Relaxed structures: Fm-3m Pt(100) on Fm-3m TiC(100)

5 cells of Pt(100) on 4 of TiC(100), with [031] along [011]; the film is strained by −1.7% and −1.7% in the plane and +2.6% along its normal. The learned potential PET-MAD placed the film on the substrate, for up to three pairs of terminations. DFT then relaxed up to 6 Å on each side of the interface, with the rest of the substrate held and the rest of the film rigid, and the same atoms of each slab alone.

The strained slab of Fm-3m Pt(100) alone (Pt30), relaxed in r2SCAN+rVV10:
30
Lattice="6.1178 0 0 0 6.1178 0 0 0 23.04" pbc="T T F"
Pt 2.439 1.216 6.562
Pt 4.887 2.44 6.562
Pt 1.216 3.664 6.562
Pt 3.663 4.887 6.562
Pt 6.11 6.111 6.562
Pt 4.275 0.605 8.518
Pt 0.604 1.828 8.518
Pt 3.052 3.052 8.518
Pt 5.499 4.275 8.518
Pt 1.828 5.499 8.518
Pt 2.44 1.216 10.515
Pt 4.887 2.439 10.515
Pt 1.217 3.663 10.515
Pt 3.664 4.887 10.515
Pt 6.111 6.11 10.515
Pt 4.276 0.604 12.522
Pt 0.606 1.827 12.522
Pt 3.053 3.051 12.522
Pt 5.5 4.274 12.522
Pt 1.829 5.498 12.522
Pt 2.44 1.214 14.533
Pt 4.887 2.438 14.533
Pt 1.216 3.661 14.533
Pt 3.664 4.885 14.533
Pt 6.111 6.109 14.533
Pt 4.273 0.603 16.494
Pt 0.603 1.827 16.494
Pt 3.05 3.05 16.494
Pt 5.497 4.274 16.494
Pt 1.826 5.497 16.494
